Relaxed structures from a DFT study of one Cl2 molecule in borophosphosilicate glass with three B and two P to 14 Si (modelled as Si28B6P4O75)

They can include metastable forms, forms that only their symmetry keeps from distorting, and reference structures, such as a clean host or a free molecule. Many lattices were held, and may come from another functional. Learned potentials proposed many of the starting structures, and made any amorphous part.

A cell of the film with one added Cl2 (6 B, 2 Cl, 75 O, 4 P and 28 Si atoms), relaxed in r2SCAN+rVV10:
115
Lattice="11.4951 -0.2187 0.25 -0.2227 11.9696 -0.2084 0.2532 -0.2089 11.893" pbc="T T T"
B 1.736 1.556 0.159
O 2.008 2.89 0.309
O 4.834 7.085 0.269
O 6.577 5.211 0.606
O 3.952 4.638 0.655
O 11.282 10.226 0.766
O 5.231 9.59 0.95
O 4.541 1.361 1.124
O 8.612 3.578 1.126
Si 5.095 5.71 1.062
O 1.116 0.85 1.152
Si 2.747 3.823 1.396
Si 0.618 11.364 1.571
Cl 9.08 6.654 1.954
O 1.745 4.83 2.134
O 1.987 10.655 2.052
B 4.428 2.019 2.339
O 6.348 11.581 2.302
Si 5.656 10.134 2.401
O 7.893 1.692 2.529
O 3.441 2.909 2.55
Cl 10.758 7.569 2.469
P 8.49 3.136 2.605
O 5.068 5.943 2.649
O 10.01 2.834 2.916
O 6.73 9.16 3.142
O 11.143 11.245 3.099
Si 6.691 0.96 3.343
O 5.337 1.819 3.324
O 4.33 10.351 3.27
O 7.773 4.022 3.507
Si 2.763 10.622 3.482
O 8.611 10.569 3.523
Si 1.492 5.391 3.621
O 1.942 6.946 3.647
B 7.951 9.373 3.74
O 0.559 2.392 3.954
Si 9.918 11.323 4.107
O 11.412 5.111 4.173
Si 5.171 6.323 4.213
P 10.614 2.288 4.298
O 2.743 0.11 4.367
O 2.232 9.406 4.409
O 4.309 7.682 4.481
O 9.818 0.961 4.554
O 6.681 6.561 4.646
O 8.506 8.432 4.554
Si 2.715 7.894 4.701
O 2.28 4.606 4.792
O 7.077 0.791 4.918
O 4.585 5.136 5.131
O 9.167 5.895 5.17
Si 8.055 7.045 5.282
O 10.008 3.286 5.35
Si 10.396 4.91 5.392
B 3.436 4.523 5.522
O 10.252 10.685 5.545
B 2.741 0.42 5.701
O 2.194 1.565 6.188
O 2.34 7.454 6.205
P 6.299 0.842 6.286
O 5.1 1.658 6.306
O 5.806 11.289 6.343
O 2.991 11.422 6.349
O 3.422 3.866 6.715
O 11.076 5.214 6.812
O 7.891 7.386 6.85
O 8.029 10.175 7.012
Si 9.565 10.705 7.003
O 7.393 1.257 7.315
Si 2.411 2.736 7.278
Si 6.48 10.327 7.469
O 0.971 3.425 7.599
O 5.592 8.998 7.603
B 2.567 11.364 7.633
O 9.805 0.29 7.705
Si 2.164 7.364 7.805
Si 0.376 4.895 7.872
O 10.422 9.731 7.95
O 1.239 11.126 7.861
O 1.554 5.936 8.223
O 1.12 8.519 8.223
Si 8.707 1.319 8.293
Si 7.755 6.825 8.343
O 9.17 2.843 8.358
O 8.387 5.35 8.384
Si 0.365 9.909 8.421
O 3.6 7.545 8.52
O 2.951 2.162 8.693
O 3.413 11.611 8.677
O 6.182 6.764 8.775
Si 5.111 7.991 8.8
O 6.412 11.04 8.902
Si 9.214 4.231 9.191
O 10.772 4.635 9.324
O 8.543 7.85 9.337
Si 3.425 1.023 9.72
O 8.369 0.832 9.804
O 0.077 10.162 10.002
Si 7.361 11.479 10.121
O 5.228 8.695 10.267
O 4.829 1.428 10.394
O 8.364 10.271 10.488
O 8.502 4.088 10.621
Si 8.576 8.676 10.726
O 2.327 0.725 10.883
O 0.996 8.145 11.276
O 10.005 8.49 11.479
P 11.502 8.987 11.492
O 6.657 -0.077 11.577
Si 5.734 1.249 11.707
O 7.404 8.094 11.668
Si 5.784 8.256 11.729
O 6.702 2.52 11.812
Si 7.689 3.764 11.948

A cell of the film with one added Cl2 (6 B, 2 Cl, 75 O, 4 P and 28 Si atoms), relaxed in r2SCAN+rVV10:
115
Lattice="11.4951 -0.2187 0.25 -0.2227 11.9696 -0.2084 0.2532 -0.2089 11.893" pbc="T T T"
B 1.731 1.523 0.149
O 2.017 2.854 0.315
O 4.775 7.126 0.327
O 6.521 5.248 0.601
O 3.895 4.68 0.742
O 11.298 10.128 0.832
O 5.24 9.642 0.909
O 1.08 0.809 1.119
O 4.571 1.411 1.129
O 8.582 3.66 1.123
Si 5.062 5.745 1.108
Si 2.706 3.799 1.428
Si 0.641 11.328 1.575
O 2.049 10.677 2.023
O 1.659 4.777 2.137
O 6.369 11.591 2.314
B 4.427 2.033 2.357
Si 5.68 10.141 2.375
O 7.858 1.744 2.495
O 3.414 2.892 2.58
P 8.471 3.182 2.589
O 5.095 5.971 2.694
O 9.991 2.851 2.879
O 6.765 9.144 3.075
O 11.201 11.205 3.131
Si 6.694 0.981 3.339
O 5.326 1.818 3.347
O 4.364 10.319 3.269
O 7.778 4.057 3.52
O 8.656 10.528 3.499
Si 2.797 10.609 3.466
Si 1.448 5.405 3.602
O 1.963 6.937 3.588
B 7.993 9.326 3.667
O 0.563 2.39 3.869
Si 9.945 11.304 4.099
P 10.619 2.28 4.238
O 11.365 5.197 4.16
Si 5.148 6.32 4.265
O 2.779 0.082 4.377
O 8.558 8.333 4.415
O 2.228 9.4 4.376
O 9.83 0.947 4.486
O 4.289 7.679 4.532
Si 2.687 7.885 4.677
O 2.21 4.612 4.786
O 6.641 6.563 4.761
O 7.107 0.807 4.909
O 4.524 5.114 5.134
O 9.121 5.832 5.209
O 10.038 3.261 5.317
Si 8.069 7.037 5.277
Si 10.388 4.892 5.393
B 3.37 4.496 5.505
O 10.256 10.702 5.557
B 2.729 0.371 5.712
O 2.13 1.498 6.184
O 2.247 7.447 6.165
P 6.317 0.867 6.271
O 5.112 1.674 6.264
O 5.824 11.326 6.357
O 2.983 11.385 6.371
O 3.351 3.802 6.673
O 11.084 5.163 6.812
O 7.992 7.491 6.826
O 8.046 10.229 7.026
Si 9.585 10.751 7.022
O 7.404 1.303 7.306
Si 2.367 2.669 7.268
Si 6.497 10.367 7.486
O 0.944 3.367 7.632
O 5.587 9.054 7.59
O 9.823 0.349 7.69
B 2.592 11.309 7.665
Si 2.153 7.334 7.769
Si 0.385 4.858 7.876
O 1.276 11.061 7.937
O 10.434 9.783 7.983
O 1.588 5.886 8.192
O 1.092 8.455 8.244
Si 8.718 1.366 8.292
Si 7.832 6.92 8.317
O 9.142 2.902 8.366
Cl 5.828 3.727 8.435
O 8.492 5.46 8.369
O 3.619 7.538 8.422
Si 0.364 9.86 8.469
O 2.945 2.071 8.658
O 6.255 6.852 8.717
O 3.46 11.552 8.692
Si 5.116 8.012 8.758
O 6.442 11.046 8.936
Si 9.227 4.294 9.199
O 10.802 4.63 9.345
O 8.592 7.94 9.335
Si 3.44 0.971 9.718
O 8.399 0.852 9.799
Cl 4.625 4.525 9.782
O 0.067 10.047 10.059
Si 7.393 11.511 10.147
O 5.163 8.669 10.25
O 4.831 1.388 10.4
O 8.496 4.193 10.623
O 8.384 10.304 10.555
Si 8.563 8.701 10.758
O 2.33 0.694 10.876
O 0.903 7.999 11.363
O 6.7 -0.025 11.602
O 7.357 8.08 11.628
O 9.946 8.461 11.581
P 11.465 8.888 11.563
Si 5.754 1.285 11.706
Si 5.74 8.266 11.715
O 6.706 2.571 11.759
Si 7.663 3.835 11.931

A cell of the film with one added Cl2 (6 B, 2 Cl, 75 O, 4 P and 28 Si atoms), relaxed in r2SCAN+rVV10:
115
Lattice="11.4951 -0.2187 0.25 -0.2227 11.9696 -0.2084 0.2532 -0.2089 11.893" pbc="T T T"
B 1.71 1.615 0.148
O 4.825 7.125 0.244
O 1.974 2.951 0.302
O 3.937 4.68 0.645
O 6.564 5.252 0.603
O 11.269 10.273 0.757
O 5.207 9.628 0.942
Si 5.081 5.755 1.049
O 1.088 0.904 1.137
O 4.519 1.415 1.106
O 8.603 3.618 1.109
Si 2.727 3.874 1.388
Si 0.601 11.417 1.559
Cl 9.042 6.716 1.921
O 1.978 10.718 2.036
O 1.735 4.889 2.128
B 4.411 2.07 2.323
O 6.329 11.628 2.28
Cl 10.732 7.605 2.446
Si 5.637 10.182 2.388
O 7.886 1.733 2.515
O 3.417 2.952 2.539
P 8.481 3.178 2.588
O 5.047 5.999 2.634
O 10 2.877 2.902
O 6.712 9.21 3.132
O 11.131 11.29 3.091
Si 6.676 1.006 3.323
O 5.328 1.875 3.3
O 4.316 10.405 3.262
O 7.762 4.066 3.488
O 8.596 10.616 3.507
Si 2.749 10.682 3.469
Si 1.471 5.448 3.613
O 1.908 7.006 3.641
B 7.934 9.421 3.726
O 0.543 2.438 3.951
Si 9.903 11.368 4.095
O 11.39 5.155 4.161
Si 5.148 6.38 4.197
P 10.598 2.333 4.288
O 2.734 0.17 4.354
O 2.211 9.467 4.394
O 9.802 1.006 4.541
O 4.283 7.737 4.461
O 8.49 8.481 4.54
O 6.659 6.619 4.63
Si 2.691 7.954 4.687
O 2.258 4.667 4.787
O 7.056 0.831 4.9
O 4.565 5.192 5.116
O 9.143 5.94 5.152
O 9.986 3.331 5.336
Si 8.035 7.095 5.267
Si 10.371 4.956 5.378
B 3.418 4.581 5.513
O 10.232 10.729 5.534
B 2.729 0.479 5.688
O 2.18 1.623 6.176
O 2.324 7.517 6.194
P 6.275 0.891 6.265
O 5.076 1.707 6.276
O 5.782 11.34 6.33
O 2.973 11.478 6.337
O 3.408 3.924 6.704
O 11.045 5.261 6.801
O 7.871 7.436 6.834
O 8.006 10.226 6.999
Si 9.541 10.758 6.991
O 7.365 1.315 7.297
Si 2.397 2.794 7.265
Si 6.456 10.377 7.455
O 0.957 3.482 7.584
O 5.569 9.047 7.588
B 2.543 11.423 7.619
O 9.778 0.347 7.681
Si 2.143 7.424 7.792
O 1.212 11.19 7.84
Si 0.354 4.949 7.858
O 10.397 9.793 7.948
O 1.526 5.997 8.205
O 1.104 8.584 8.208
Si 8.681 1.373 8.273
O 9.144 2.897 8.343
Si 7.736 6.877 8.329
O 8.372 5.405 8.373
Si 0.346 9.973 8.409
O 3.579 7.597 8.511
O 2.936 2.221 8.681
O 3.384 11.666 8.666
O 6.163 6.814 8.759
Si 5.091 8.041 8.787
O 6.387 11.088 8.888
Si 9.196 4.283 9.179
O 10.756 4.679 9.315
O 8.522 7.904 9.321
Si 3.405 1.08 9.708
O 8.345 0.883 9.784
O 0.071 10.223 9.993
Si 7.339 11.53 10.105
O 5.212 8.745 10.253
O 4.813 1.48 10.378
O 8.347 10.326 10.47
O 8.484 4.141 10.609
Si 8.56 8.732 10.709
O 2.307 0.788 10.873
O 0.98 8.197 11.259
O 9.991 8.547 11.456
P 11.489 9.041 11.478
O 6.636 -0.029 11.562
Si 5.716 1.299 11.692
O 7.39 8.152 11.655
Si 5.768 8.303 11.715
O 6.69 2.565 11.796
Si 7.676 3.809 11.937

A cell of the film with one added Cl2 (6 B, 2 Cl, 75 O, 4 P and 28 Si atoms), relaxed in r2SCAN+rVV10:
115
Lattice="11.4951 -0.2187 0.25 -0.2227 11.9696 -0.2084 0.2532 -0.2089 11.893" pbc="T T T"
Si 7.415 3.977 0.129
B 1.79 1.436 0.176
O 4.69 7.082 0.305
Cl 9.671 0.928 0.392
O 1.948 2.787 0.363
O 6.439 5.205 0.439
O 3.855 4.599 0.662
O 11.319 9.975 0.912
Si 5.004 5.678 1.031
O 5.184 9.566 0.981
O 1.144 0.669 1.105
O 4.499 1.351 1.115
O 8.497 3.815 1.349
Si 2.678 3.757 1.418
Si 0.648 11.229 1.614
O 2.046 10.594 2.111
O 1.669 4.759 2.151
B 4.389 1.982 2.345
O 6.386 11.548 2.276
Si 5.669 10.11 2.416
O 7.853 1.721 2.54
O 3.408 2.872 2.577
O 5.101 5.864 2.625
P 8.413 3.172 2.752
O 9.947 2.867 2.992
O 6.749 9.12 3.134
O 11.178 11.179 3.143
Si 6.669 0.927 3.333
O 5.295 1.749 3.324
O 4.383 10.356 3.341
O 8.643 10.496 3.549
Si 2.803 10.575 3.547
Si 1.444 5.353 3.627
O 1.925 6.895 3.637
B 7.967 9.305 3.746
O 7.693 3.911 3.775
O 0.549 2.345 3.906
Si 9.94 11.271 4.135
O 11.364 5.123 4.193
Si 5.158 6.234 4.196
P 10.609 2.25 4.313
O 2.27 9.342 4.442
O 2.745 0.042 4.46
O 9.819 0.912 4.545
O 4.297 7.592 4.467
O 8.509 8.333 4.539
O 6.651 6.501 4.681
Si 2.709 7.817 4.705
O 2.218 4.559 4.805
O 7.046 0.732 4.906
O 4.546 5.033 5.078
O 9.127 5.811 5.203
Si 8.03 6.974 5.313
O 10.064 3.223 5.419
Si 10.382 4.865 5.431
B 3.394 4.444 5.498
O 10.254 10.654 5.588
B 2.709 0.303 5.803
O 2.326 7.367 6.207
P 6.249 0.744 6.262
O 2.163 1.442 6.322
O 5.006 1.492 6.274
O 5.829 11.178 6.311
O 2.865 11.244 6.428
O 3.4 3.783 6.687
O 11.051 5.192 6.851
O 7.885 7.313 6.887
Si 9.57 10.693 7.049
O 8.052 10.103 7.073
O 7.311 1.222 7.296
Si 2.392 2.689 7.32
Si 6.48 10.239 7.47
O 0.946 3.38 7.606
O 5.589 8.91 7.595
O 9.743 0.292 7.693
Si 2.144 7.309 7.807
B 2.611 11.335 7.759
Si 0.353 4.849 7.899
O 10.479 9.801 8.025
O 1.115 8.481 8.221
O 1.346 11.099 8.219
Si 8.618 1.288 8.283
O 1.531 5.889 8.251
O 9.079 2.81 8.378
Si 7.742 6.78 8.395
O 8.362 5.306 8.493
O 3.582 7.488 8.521
Si 0.387 9.864 8.549
O 3.581 11.739 8.626
O 2.935 2.23 8.78
O 6.169 6.724 8.827
Si 5.087 7.94 8.815
O 6.347 10.944 8.898
Si 9.195 4.163 9.258
O 10.76 4.551 9.354
O 8.535 7.813 9.381
Si 3.535 1.091 9.742
O 8.238 0.771 9.768
Si 7.276 11.411 10.12
O 5.158 8.665 10.278
O 4.93 1.574 10.394
O 11.523 9.746 10.383
O 8.279 10.208 10.513
O 8.559 3.977 10.72
Cl 11.06 1.34 10.788
Si 8.495 8.621 10.783
O 2.527 0.646 10.934
O 0.785 7.844 11.355
O 6.566 -0.14 11.569
O 9.867 8.434 11.638
P 11.406 8.781 11.611
Si 5.75 1.248 11.741
O 7.303 8.018 11.684
Si 5.688 8.225 11.753
O 6.803 2.429 11.986

A cell of the film with one added Cl2 (6 B, 2 Cl, 75 O, 4 P and 28 Si atoms), relaxed in r2SCAN+rVV10:
115
Lattice="11.787 -0.1262 0.1582 -0.1263 11.8653 0.0899 0.1592 0.0905 11.5547" pbc="T T T"
Si 3.939 11.685 0.23
Si 10.962 9.637 0.254
O 9.704 10.612 0.457
O 4.928 1.1 0.605
Si 5.145 2.677 0.559
O 8.357 0.882 0.807
O 1.622 3.481 0.895
O 8.414 3.229 1.203
Cl 11.527 5.959 1.289
Si 5.631 7.269 1.324
O 3.807 10.678 1.48
B 8.602 1.929 1.639
O 4.595 8.453 1.605
O 11.307 8.911 1.636
O 4.985 5.845 1.81
O 11.789 0.061 2.039
O 5.394 3.397 2.02
O 7.043 7.586 2.008
B 4.16 9.595 2.216
P 2.227 3.177 2.313
O 2.947 1.922 2.425
O 3.161 4.451 2.587
P 4.752 4.629 2.76
B 8.112 7.336 2.804
O 8.949 1.752 2.926
O 8.535 6.062 3.003
B 11.522 8.86 2.952
O 1.038 3.367 3.281
O 0.115 7.8 3.335
O 8.768 8.392 3.412
P 11.66 11.511 3.524
O 4.025 9.641 3.584
O 8.355 11.02 3.564
O 10.415 4.321 3.703
O 11.417 9.968 3.789
O 1.32 0.043 4.048
Si 9.082 0.563 4.002
O 5.179 4.799 4.132
Si 9.313 5.386 4.248
O 6.501 9.224 4.237
O 10.677 0.322 4.324
Si 0.052 4.208 4.268
Si 8.067 9.586 4.259
O 0.749 5.628 4.656
Si 5.043 9.53 4.835
Si 11.721 6.916 4.916
O 10.162 6.498 5.097
O 8.238 4.668 5.191
O 8.341 1.055 5.316
Si 1.757 0.055 5.625
O 3.243 0.664 5.737
O 11.525 3.201 5.737
O 5.135 10.902 5.659
O 8.587 9.707 5.788
O 0.42 8.008 5.927
O 4.626 8.374 5.874
O 5.812 1.488 6.131
Si 4.705 0.332 6.345
O 1.524 10.418 6.284
O 0.721 1.016 6.377
Si 7.385 1.455 6.546
Si 7.787 4.454 6.722
Si 0.434 2.543 6.798
O 6.294 5.034 6.928
Si 1.168 8.996 6.963
B 8.555 9.083 7.009
O 7.823 2.892 7.091
O 1.842 3.273 7.098
O 8.574 7.728 7.09
Si 4.126 8.194 7.402
O 2.524 8.268 7.414
O 7.597 0.332 7.681
O 8.816 5.218 7.7
O 4.575 0.049 7.932
O 4.589 6.769 7.941
O 4.051 4.205 8.095
Si 5.227 5.306 8.089
O 0.195 9.174 8.244
O 8.51 9.804 8.163
O 10.216 0.01 8.29
O 11.3 2.383 8.289
Si 2.467 4.051 8.342
Si 8.995 6.7 8.283
O 4.727 9.332 8.398
O 1.75 5.509 8.534
Si 8.563 11.359 8.601
O 10.525 6.893 8.731
Si 4.181 10.704 9.062
O 0.883 0.591 9.215
Si 11.162 1.016 9.159
O 2.574 10.577 9.281
O 5.978 5.256 9.524
Si 11.511 7.922 9.485
O 8.016 6.952 9.554
O 2.189 3.245 9.745
B 1.722 6.143 9.754
O 1.031 7.294 9.919
O 8.885 3.431 10.184
Si 1.628 11.487 10.245
O 8.207 11.514 10.172
Si 6.914 6.194 10.434
O 4.832 11.039 10.513
O 10.485 1.112 10.625
O 10.712 8.613 10.701
O 2.421 5.593 10.824
Si 2.623 4.003 11.108
O 0.668 10.547 11.103
O 2.769 0.406 11.161
O 6.659 2.945 11.235
Si 9.334 0.147 11.254
P 8.022 3.698 11.328
O 6.033 7.236 11.287
O 4.159 3.636 11.406
Cl 10.974 4.835 11.431
O 7.635 5.203 11.541

A cell of the film with one added Cl2 (6 B, 2 Cl, 75 O, 4 P and 28 Si atoms), relaxed in r2SCAN+rVV10:
115
Lattice="11.787 -0.1262 0.1582 -0.1263 11.8653 0.0899 0.1592 0.0905 11.5547" pbc="T T T"
Si 3.971 11.669 0.227
Si 10.966 9.612 0.297
O 9.711 10.607 0.375
Si 5.255 2.646 0.501
O 4.986 1.078 0.577
O 1.71 3.362 0.804
O 8.435 0.896 0.855
O 8.571 3.269 1.128
Cl 0.336 6.122 1.275
Cl 1.98 7.221 1.418
Si 5.676 7.254 1.361
O 3.864 10.66 1.479
B 8.643 1.982 1.64
O 4.61 8.418 1.652
O 11.192 8.93 1.725
O 5.103 5.826 1.912
O 11.688 0.145 2.042
O 5.48 3.365 1.963
O 7.093 7.638 2.007
B 4.188 9.586 2.238
P 2.268 3.135 2.261
O 2.955 1.873 2.466
O 3.228 4.402 2.469
P 4.805 4.549 2.752
B 8.145 7.391 2.832
O 8.833 1.854 2.965
O 8.576 6.116 3.021
B 11.361 8.94 3.053
O 1.067 3.425 3.192
O -0.037 7.943 3.522
O 8.778 8.446 3.466
P 11.551 11.601 3.53
O 4.033 9.649 3.602
O 8.32 11.092 3.605
O 10.443 4.349 3.658
O 11.207 10.091 3.822
O 1.242 0.047 4.029
Si 9.006 0.659 4.031
Si 0.091 4.238 4.217
O 5.157 4.607 4.154
O 10.614 0.479 4.331
Si 9.317 5.368 4.251
O 6.506 9.242 4.26
Si 8.063 9.648 4.296
O 0.747 5.671 4.625
Si 5.044 9.527 4.859
Si 11.666 6.917 5.002
O 8.224 4.611 5.147
O 10.131 6.426 5.188
O 8.266 1.133 5.35
O 3.188 0.586 5.713
O 11.592 3.209 5.685
O 5.128 10.887 5.701
Si 1.565 11.873 5.693
O 8.57 9.786 5.827
O 4.633 8.352 5.883
O 5.725 1.499 6.147
O 0.365 7.917 6.082
O 1.42 10.373 6.263
Si 4.647 0.315 6.353
O 0.669 0.973 6.366
Si 7.294 1.507 6.574
Si 7.752 4.498 6.687
Si 0.465 2.523 6.751
O 6.294 5.167 6.879
O 1.924 3.169 7.013
Si 1.133 8.976 7.02
B 8.548 9.154 7.046
O 7.693 2.954 7.124
O 8.605 7.8 7.112
Si 4.122 8.198 7.412
O 2.526 8.3 7.428
O 8.799 5.263 7.642
O 7.538 0.389 7.707
O 4.501 0.05 7.942
O 4.104 4.18 8.021
O 4.538 6.771 7.985
Si 5.231 5.328 8.068
O 8.474 9.871 8.201
O 10.178 0.08 8.281
O 11.377 2.397 8.275
Si 2.528 3.957 8.26
Si 8.978 6.725 8.276
O 0.205 9.155 8.337
O 1.743 5.386 8.441
O 4.74 9.339 8.391
Si 8.525 11.434 8.617
O 10.495 6.872 8.779
Si 4.167 10.691 9.07
O 0.863 0.526 9.24
Si 11.177 1.036 9.15
O 2.567 10.53 9.325
O 5.979 5.245 9.505
O 7.973 6.97 9.529
Si 11.523 7.857 9.53
O 2.295 3.12 9.656
B 1.741 6.018 9.661
O 1.031 7.148 9.872
O 8.975 3.538 10.11
O 8.186 11.611 10.188
Si 1.625 11.45 10.287
Si 6.904 6.186 10.426
O 4.849 11.024 10.505
O 10.502 1.161 10.618
O 2.483 5.46 10.695
O 10.782 8.523 10.792
Si 2.718 3.886 11.019
O 2.789 0.382 11.178
O 6.791 2.901 11.21
O 0.698 10.513 11.191
Si 9.363 0.186 11.25
O 4.264 3.585 11.331
P 8.126 3.727 11.271
O 6.024 7.199 11.318
O 7.658 5.206 11.521

A cell of the film with one added Cl2 (6 B, 2 Cl, 75 O, 4 P and 28 Si atoms), relaxed in r2SCAN+rVV10:
115
Lattice="11.787 -0.1262 0.1582 -0.1263 11.8653 0.0899 0.1592 0.0905 11.5547" pbc="T T T"
Si 3.954 11.693 0.247
O 4.948 1.136 0.533
Si 5.19 2.71 0.48
O 9.679 10.6 0.489
O 8.291 0.867 0.778
O 1.66 3.597 1.023
O 8.468 3.219 1.17
Si 5.659 7.331 1.192
O 4.908 5.874 1.394
O 4.634 8.512 1.522
B 8.593 1.909 1.603
O 11.234 8.779 1.558
O 3.886 10.75 1.557
O 0.075 0.177 1.829
O 5.473 3.462 1.924
O 7.017 7.515 2.011
B 4.203 9.607 2.217
P 2.339 3.265 2.402
O 3.037 1.994 2.459
P 4.899 4.794 2.525
O 3.311 4.528 2.629
B 8.107 7.28 2.78
O 8.951 1.707 2.886
B 11.471 8.784 2.876
O 8.574 6.018 2.957
O 0.018 7.742 3.309
O 1.184 3.458 3.407
O 8.763 8.349 3.373
O 8.341 10.979 3.548
P 11.694 11.468 3.461
O 4.045 9.547 3.586
O 10.45 4.306 3.713
O 5.583 5.252 3.717
O 11.427 9.927 3.678
Si 9.101 0.518 3.961
O 1.209 11.844 4.117
Si 9.293 5.341 4.235
O 6.514 9.145 4.241
Si 8.073 9.535 4.237
O 10.699 0.27 4.253
Si 0.075 4.226 4.323
O 0.681 5.671 4.724
Si 5.054 9.412 4.844
Si 11.629 6.934 4.918
O 10.085 6.474 5.111
O 8.193 4.62 5.158
O 8.408 1.022 5.299
Cl 4.03 3.407 5.35
Cl 3.386 5.257 5.581
O 3.296 0.563 5.694
O 5.145 10.755 5.714
Si 1.657 11.88 5.689
O 11.557 3.192 5.773
O 8.61 9.666 5.761
O 0.338 8.057 5.901
O 4.639 8.255 5.888
O 5.859 1.346 6.071
Si 4.736 0.217 6.346
O 1.543 10.392 6.291
O 0.787 1.01 6.357
Si 7.425 1.388 6.517
Si 7.751 4.411 6.7
Si 0.433 2.508 6.835
Si 1.158 8.97 6.947
O 6.256 4.975 6.987
O 8.592 7.675 7.043
B 8.56 9.029 6.976
O 7.784 2.846 7.058
O 1.792 3.248 7.27
Si 4.112 8.138 7.419
O 2.504 8.189 7.361
O 8.824 5.166 7.637
O 7.648 0.289 7.668
O 4.587 0.019 7.943
O 4.595 6.755 8.045
O 8.483 9.733 8.139
Si 5.221 5.283 8.185
Si 9.045 6.642 8.216
O 11.222 2.289 8.261
O 4.032 4.194 8.332
O 0.223 9.152 8.252
O 4.676 9.31 8.394
O 10.117 11.745 8.421
Si 2.425 4.067 8.477
O 1.734 5.544 8.63
Si 8.571 11.276 8.602
O 10.579 6.845 8.658
Si 4.16 10.681 9.078
Si 11.136 0.955 9.177
O 0.872 0.594 9.27
O 2.553 10.574 9.293
O 8.124 6.913 9.514
Si 11.482 7.911 9.469
O 6.038 5.274 9.58
B 1.689 6.178 9.849
O 2.081 3.293 9.883
O 0.949 7.296 10.027
O 8.96 3.555 10.171
O 8.18 11.431 10.167
Si 1.608 11.461 10.281
Si 7.007 6.236 10.424
O 4.811 11.006 10.532
O 10.419 1.082 10.62
O 10.614 8.635 10.619
O 2.392 5.65 10.924
O 0.631 10.497 11.096
O 2.753 0.355 11.212
O 6.713 2.989 11.171
Si 2.617 4.061 11.198
O 6.196 7.406 11.179
Si 9.282 0.106 11.253
P 8.08 3.751 11.308
O 4.159 3.652 11.384
O 7.677 5.252 11.577
Si 11.065 9.686 11.774

A cell of the film with one added Cl2 (6 B, 2 Cl, 75 O, 4 P and 28 Si atoms), relaxed in r2SCAN+rVV10:
115
Lattice="11.787 -0.1262 0.1582 -0.1263 11.8653 0.0899 0.1592 0.0905 11.5547" pbc="T T T"
Si 10.937 9.662 0.288
Si 3.907 11.791 0.287
O 4.852 1.262 0.544
Si 5.002 2.849 0.507
O 9.749 10.701 0.591
O 8.336 0.963 0.757
O 1.401 3.333 0.815
O 8.352 3.272 1.318
Si 5.467 7.441 1.306
O 4.541 6.122 1.61
O 4.571 8.734 1.573
O 11.254 8.797 1.602
B 8.629 1.948 1.653
O 3.798 10.947 1.66
O 0.2 0.177 1.888
O 5.105 3.736 1.889
O 6.823 7.498 2.143
P 2.03 3.208 2.249
B 4.129 9.8 2.301
O 2.804 4.609 2.383
O 2.893 2.06 2.457
P 4.363 4.926 2.591
O 9.154 1.677 2.872
B 7.958 7.307 2.851
B 11.568 8.78 2.907
O 8.421 6.053 3.073
O 0.841 3.352 3.217
Cl 6.002 1.33 3.313
O 0.112 7.719 3.315
O 8.662 8.372 3.374
P 0.03 11.589 3.36
O 8.469 10.982 3.545
O 10.307 4.387 3.744
O 3.984 9.73 3.67
O 11.585 9.911 3.724
Si 9.216 0.512 3.987
O 4.726 5.2 3.967
Cl 6.732 3.015 4.074
O 6.464 9.345 4.205
Si 8.049 9.591 4.243
O 1.328 11.859 4.174
O 10.806 0.237 4.311
Si 9.247 5.47 4.328
Si 11.725 4.064 4.44
O 0.676 5.575 4.713
Si 11.723 6.908 4.927
Si 5.036 9.585 4.891
O 10.139 6.575 5.135
O 8.476 0.942 5.337
O 8.174 4.803 5.324
Si 1.853 0.053 5.671
O 11.416 3.122 5.708
O 8.555 9.64 5.783
O 5.172 10.899 5.794
O 3.326 0.689 5.852
O 0.489 8.012 5.906
O 4.655 8.403 5.913
O 5.919 1.449 6.329
O 1.617 10.417 6.337
O 0.794 1.028 6.372
Si 4.772 0.329 6.493
Si 7.529 1.387 6.575
Si 0.401 2.535 6.77
Si 7.807 4.394 6.849
O 1.74 3.405 7.037
Si 1.218 8.984 6.974
B 8.502 9.013 6.997
O 8.031 2.824 7.08
O 6.267 4.798 7.106
O 8.411 7.656 7.086
Si 4.163 8.193 7.441
O 2.558 8.243 7.463
O 7.722 0.271 7.717
O 8.793 5.195 7.829
O 4.669 6.759 7.909
O 4.602 0.03 8.073
O 3.937 4.261 8.196
Si 5.19 5.274 8.195
O 0.215 9.184 8.228
O 8.561 9.716 8.165
O 11.279 2.323 8.263
Si 2.336 4.135 8.326
Si 8.909 6.714 8.325
O 10.176 11.758 8.412
O 4.745 9.305 8.486
O 1.649 5.603 8.561
Si 8.649 11.258 8.635
O 10.438 6.99 8.715
O 0.908 0.56 9.228
Si 11.19 0.973 9.159
Si 4.194 10.666 9.177
O 2.585 10.527 9.367
Si 11.421 8.007 9.48
O 7.962 6.981 9.608
O 1.966 3.269 9.669
O 5.892 5.319 9.658
B 1.536 6.166 9.813
O 0.848 7.312 10.012
O 8.282 11.411 10.206
O 8.863 3.596 10.328
Si 1.627 11.465 10.287
Si 6.857 6.278 10.525
O 10.484 1.121 10.606
O 10.606 8.768 10.645
O 4.802 11.019 10.649
O 2.122 5.55 10.904
Si 2.401 3.955 11.064
O 2.734 0.443 11.181
O 0.675 10.531 11.161
Si 9.351 0.166 11.282
O 6.586 3.108 11.305
O 3.964 3.654 11.27
O 6.015 7.414 11.299
P 7.972 3.818 11.453
O 7.567 5.329 11.684
